Relaxed structures: monolayer ZrS2 on NbC(100)

The learned potential PET-MAD placed the sheet on the contact. DFT then relaxed the sheet and the contact's outer planes.

The sheet on a slab of the contact (C32Nb32S14Zr7), relaxed in r2SCAN+rVV10:
85
Lattice="0 6.3707 0 -12.8734 -3.1853 0 0 0 26.4786" pbc="T T F"
C -9.655 0 7.079
C -6.437 0 7.079
C -3.218 0 7.079
C 0 0 7.079
C -9.655 3.185 7.079
C -6.437 3.185 7.079
C -3.218 3.185 7.079
C 0 3.185 7.079
Nb -11.264 -1.593 7.235
Nb -8.046 -1.593 7.235
Nb -11.264 1.593 7.235
Nb -8.046 1.593 7.235
Nb -4.827 1.593 7.235
Nb -1.609 1.593 7.235
Nb -4.827 4.778 7.235
Nb -1.609 4.778 7.235
C -11.264 -1.593 9.269
C -8.046 -1.593 9.269
C -11.264 1.593 9.269
C -8.046 1.593 9.269
C -4.827 1.593 9.269
C -1.609 1.593 9.269
C -4.827 4.778 9.269
C -1.609 4.778 9.269
Nb -9.655 0 9.393
Nb -6.437 0 9.393
Nb -3.218 0 9.393
Nb 0 0 9.393
Nb -9.655 3.185 9.393
Nb -6.437 3.185 9.393
Nb -3.218 3.185 9.393
Nb 0 3.185 9.393
Nb -11.264 -1.593 11.512
Nb -8.046 -1.593 11.512
Nb -11.264 1.593 11.512
Nb -8.046 1.593 11.512
Nb -4.827 1.593 11.512
Nb -1.609 1.593 11.512
Nb -4.827 4.778 11.512
Nb -1.609 4.778 11.512
C -9.655 0 11.602
C -6.437 0 11.602
C -3.218 0 11.602
C 0 0 11.602
C -9.655 3.185 11.602
C -6.437 3.185 11.602
C -3.218 3.185 11.602
C 0 3.185 11.602
Nb -12.855 0.002 13.707
Nb -9.606 0.002 13.7
Nb -6.38 0.001 13.68
Nb -3.193 -0.001 13.654
Nb -0.027 0 13.656
C -1.609 1.599 13.748
Nb -9.712 3.188 13.682
Nb -6.485 3.188 13.701
Nb -3.235 3.187 13.707
C -11.267 -1.589 13.752
C -8.045 -1.593 13.758
C -11.267 1.59 13.756
C -8.046 1.593 13.758
C -4.825 1.596 13.752
C -4.824 4.774 13.755
C -1.609 4.772 13.752
S -12.649 -0.027 16.447
S -3.41 3.158 16.447
S -9.007 -0.012 16.453
S -5.331 0.004 16.461
S -1.589 0.012 16.47
S -10.724 3.187 16.46
S -7.052 3.171 16.452
Zr -12.622 2.119 17.927
Zr -3.434 5.305 17.925
Zr -10.784 -1.076 17.986
Zr -7.113 -1.076 17.961
Zr -8.946 2.108 17.964
Zr -5.276 2.109 17.988
Zr -1.592 2.116 17.997
S -12.624 -2.153 19.393
S -8.943 -2.141 19.395
S -7.115 1.042 19.397
S -3.433 1.032 19.392
S -10.797 1.059 19.382
S -5.261 4.246 19.378
S -1.593 4.256 19.371

The sheet on a slab of the contact (C40Nb40S14Zr7), relaxed in r2SCAN+rVV10:
101
Lattice="0 6.3707 0 -12.8734 -3.1853 0 0 0 28.7155" pbc="T T F"
C -11.264 -1.593 7.07
C -8.046 -1.593 7.07
C -11.264 1.593 7.07
C -8.046 1.593 7.07
C -4.827 1.593 7.07
C -1.609 1.593 7.07
C -4.827 4.778 7.07
C -1.609 4.778 7.07
Nb -9.655 0 7.234
Nb -6.437 0 7.234
Nb -3.218 0 7.234
Nb 0 0 7.234
Nb -9.655 3.185 7.234
Nb -6.437 3.185 7.234
Nb -3.218 3.185 7.234
Nb 0 3.185 7.234
Nb -11.264 -1.593 9.346
Nb -8.046 -1.593 9.346
C -9.655 0 9.316
C -6.437 0 9.316
C -3.218 0 9.316
C 0 0 9.316
Nb -11.264 1.593 9.346
Nb -8.046 1.593 9.346
Nb -4.827 1.593 9.346
Nb -1.609 1.593 9.346
C -9.655 3.185 9.316
C -6.437 3.185 9.316
C -3.218 3.185 9.316
C 0 3.185 9.316
Nb -4.827 4.778 9.346
Nb -1.609 4.778 9.346
C -11.264 -1.593 11.563
C -8.046 -1.593 11.563
Nb -9.655 0 11.563
Nb -6.437 0 11.563
Nb -3.218 0 11.563
Nb 0 0 11.563
C -11.264 1.593 11.563
C -8.046 1.593 11.563
C -4.827 1.593 11.563
C -1.609 1.593 11.563
Nb -9.655 3.185 11.563
Nb -6.437 3.185 11.563
Nb -3.218 3.185 11.563
Nb 0 3.185 11.563
C -4.827 4.778 11.563
C -1.609 4.778 11.563
Nb -11.264 -1.593 13.797
Nb -8.046 -1.593 13.797
C -9.655 0 13.803
C -6.437 0 13.803
C -3.218 0 13.803
C 0 0 13.803
Nb -11.264 1.593 13.797
Nb -8.046 1.593 13.797
Nb -4.827 1.593 13.797
Nb -1.609 1.593 13.797
C -9.655 3.185 13.803
C -6.437 3.185 13.803
C -3.218 3.185 13.803
C 0 3.185 13.803
Nb -4.827 4.778 13.797
Nb -1.609 4.778 13.797
Nb -9.72 0.002 15.934
Nb -6.37 3.186 15.936
Nb -3.186 3.183 15.906
Nb -0.028 3.184 15.904
C -11.267 -1.597 16.018
C -8.046 -1.595 16.021
Nb -6.494 0.003 15.954
Nb -3.241 0.001 15.961
C -11.268 1.593 16.014
C -8.046 1.591 16.021
C -4.824 1.589 16.019
C -1.609 1.587 16.014
Nb -12.855 3.186 15.961
Nb -9.6 3.188 15.955
C -4.824 4.778 16.015
C -1.609 4.781 16.009
S -10.758 -0.004 18.701
S -7.084 -0.019 18.698
S -3.444 -0.035 18.691
S -12.685 3.15 18.69
S -9.046 3.165 18.697
S -5.377 3.181 18.701
S -1.633 3.189 18.708
Zr -12.661 -1.074 20.161
Zr -8.983 -1.083 20.201
Zr -5.312 -1.084 20.225
Zr -10.82 2.102 20.225
Zr -7.148 2.101 20.204
Zr -3.471 2.111 20.164
Zr -1.63 5.293 20.233
S -10.835 -2.131 21.619
S -12.661 1.025 21.628
S -8.98 1.037 21.636
S -5.296 1.053 21.62
S -1.628 1.063 21.609
S -7.152 4.223 21.636
S -3.471 4.21 21.63
